Relaxed crystal structures

Zr6Nb2C7 (P4332), relaxed in r2SCAN:
{"group": "P4_332", "cell": {"a": 9.301}, "sites": [["Zr", "24e", 0.1365, 0.3749, 0.1211], ["Nb", "8c", 0.3775, 0.3775, 0.3775], ["C", "4a", 0.125, 0.125, 0.125], ["C", "12d", 0.125, 0.623, 0.627], ["C", "12d", 0.125, 0.3786, 0.8714]]}

Sc6Nb3C8 (P-31m), relaxed in PBEsol:
{"group": "P-31m", "cell": {"a": 5.541, "c": 8.003}, "sites": [["Sc", "6k", 0.3516, 0, 0.1752], ["Nb", "1b", 0, 0, 0.5], ["Nb", "2d", "1/3", "2/3", 0.5], ["C", "2c", "1/3", "2/3", 0], ["C", "6k", 0.668, 0, 0.3436]]}

Lu6Nb6C11 (C2/m), relaxed in r2SCAN:
{"group": "C2/m", "cell": {"a": 5.668, "b": 9.819, "c": 11.052, "beta": 99.83}, "sites": [["C", "4g", 0, 0.3332, 0], ["Lu", "4i", 0.6982, 0, 0.1377], ["Lu", "8j", 0.2199, 0.1739, 0.1379], ["C", "4i", 0.4192, 0, 0.2675], ["C", "8j", 0.424, 0.3351, 0.2675], ["Nb", "4i", 0.1271, 0, 0.3825], ["Nb", "8j", 0.1295, 0.3335, 0.3876], ["C", "2d", 0.5, 0, 0.5], ["C", "4h", 0, 0.1666, 0.5]]}

Ti6Nb2C7 (P4332), relaxed in r2SCAN:
{"group": "P4_332", "cell": {"a": 8.756}, "sites": [["Ti", "24e", 0.1385, 0.3712, 0.1202], ["Nb", "8c", 0.3784, 0.3784, 0.3784], ["C", "4a", 0.125, 0.125, 0.125], ["C", "12d", 0.125, 0.6298, 0.6202], ["C", "12d", 0.125, 0.3714, 0.8786]]}

Lu6Nb3C8 (P1), relaxed in r2SCAN:
{"group": "P1", "cell": {"a": 5.817, "b": 5.843, "c": 8.243, "alpha": 90.12, "beta": 91.17, "gamma": 119.79}, "sites": [["Lu", "1a", 0, 0, 0], ["Lu", "1a", 0.0011, 0.6803, 0.3382], ["Lu", "1a", 0.3249, 0.0175, 0.6713], ["Lu", "1a", 0.3349, 0.6726, 0.0064], ["Lu", "1a", 0.6641, 0.6658, 0.6643], ["Lu", "1a", 0.6682, 0.3459, 0.0009], ["Nb", "1a", 0.3537, 0.309, 0.3225], ["Nb", "1a", 0.7297, 0.0576, 0.328], ["Nb", "1a", 0.9698, 0.3135, 0.6911], ["C", "1a", 0.0067, 0.3299, 0.1862], ["C", "1a", 0.0102, 0.0388, 0.4891], ["C", "1a", 0.3068, 0.3388, 0.8219], ["C", "1a", 0.3499, 0.0252, 0.1811], ["C", "1a", 0.6522, 0.672, 0.1877], ["C", "1a", 0.6629, 0.3222, 0.4875], ["C", "1a", 0.6835, 0.026, 0.8219], ["C", "1a", 0.9915, 0.6494, 0.8195]]}

Lu6Nb3C8 (P1), relaxed in r2SCAN:
{"group": "P1", "cell": {"a": 5.811, "b": 5.816, "c": 7.58, "alpha": 97.75, "beta": 105.22, "gamma": 80.74}, "sites": [["Nb", "1a", 0.061, 0.122, 0.694], ["Nb", "1a", 0.9515, 0.867, 0.302], ["Nb", "1a", 0.5673, 0.228, 0.9381], ["Lu", "1a", 0.1634, 0.3387, 0.172], ["Lu", "1a", 0.2884, 0.5622, 0.6157], ["Lu", "1a", 0.408, 0.7756, 0.0607], ["Lu", "1a", 0.5052, 0.0029, 0.5013], ["Lu", "1a", 0.7213, 0.442, 0.3867], ["Lu", "1a", 0.8401, 0.6594, 0.837], ["C", "1a", 0.1044, 0.2061, 0.4561], ["C", "1a", 0.9065, 0.8015, 0.5517], ["C", "1a", 0.2377, 0.4236, 0.8867], ["C", "1a", 0.3085, 0.6806, 0.3312], ["C", "1a", 0.4364, 0.9222, 0.7874], ["C", "1a", 0.5722, 0.1161, 0.2039], ["C", "1a", 0.6952, 0.3244, 0.6896], ["C", "1a", 0.7901, 0.5742, 0.1227]]}
